Relaxed crystal structures

TmMnB4 (Pbam), relaxed in r2SCAN:
{"group": "Pbam", "cell": {"a": 5.894, "b": 11.409, "c": 3.35}, "sites": [["Tm", "4g", 0.1275, 0.1498, 0], ["Mn", "4g", 0.1311, 0.413, 0], ["B", "4h", 0.0246, 0.6918, 0.5], ["B", "4h", 0.1134, 0.5468, 0.5], ["B", "4h", 0.1364, 0.968, 0.5], ["B", "4h", 0.215, 0.8146, 0.5]]}

TmMn2Si2C (P4/mmm), relaxed in r2SCAN:
{"group": "P4/mmm", "cell": {"a": 3.936, "c": 5.21}, "sites": [["Tm", "1a", 0, 0, 0], ["Mn", "2e", 0, 0.5, 0.5], ["Si", "2h", 0.5, 0.5, 0.2206], ["C", "1b", 0, 0, 0.5]]}

TmMnC (P42/mmc), relaxed in r2SCAN:
{"group": "P4_2/mmc", "cell": {"a": 3.816, "c": 6.488}, "sites": [["Tm", "2e", 0, 0, 0.25], ["Mn", "2b", 0.5, 0.5, 0], ["C", "2c", 0, 0.5, 0]]}

LaTmMn2C2 (P-4m2), relaxed in r2SCAN:
{"group": "P-4m2", "cell": {"a": 3.839, "c": 7.081}, "sites": [["Tm", "1a", 0, 0, 0], ["La", "1d", 0, 0, 0.5], ["Mn", "2f", 0.5, 0.5, 0.2171], ["C", "2g", 0, 0.5, 0.2201]]}

CaTmMn2C2 (P-4m2), relaxed in r2SCAN:
{"group": "P-4m2", "cell": {"a": 3.837, "c": 6.738}, "sites": [["Tm", "1a", 0, 0, 0], ["Ca", "1d", 0, 0, 0.5], ["Mn", "2f", 0.5, 0.5, 0.2336], ["C", "2g", 0, 0.5, 0.229]]}

CaTm3Mn4C4 (P-4m2), relaxed in r2SCAN:
{"group": "P-4m2", "cell": {"a": 3.825, "c": 13.227}, "sites": [["Ca", "1a", 0, 0, 0], ["Tm", "2e", 0, 0, 0.2536], ["Tm", "1d", 0, 0, 0.5], ["Mn", "2f", 0.5, 0.5, 0.1374], ["Mn", "2f", 0.5, 0.5, 0.3789], ["C", "2g", 0, 0.5, 0.1387], ["C", "2g", 0, 0.5, 0.6217]]}

TmScMn2C2 (P-4m2), relaxed in r2SCAN:
{"group": "P-4m2", "cell": {"a": 3.779, "c": 6.262}, "sites": [["Tm", "1a", 0, 0, 0], ["Sc", "1d", 0, 0, 0.5], ["Mn", "2f", 0.5, 0.5, 0.2681], ["C", "2g", 0, 0.5, 0.2617]]}

TmYMn2C2 (P-4m2), relaxed in r2SCAN:
{"group": "P-4m2", "cell": {"a": 3.832, "c": 6.597}, "sites": [["Tm", "1a", 0, 0, 0], ["Y", "1d", 0, 0, 0.5], ["Mn", "2f", 0.5, 0.5, 0.2409], ["C", "2g", 0, 0.5, 0.2428]]}
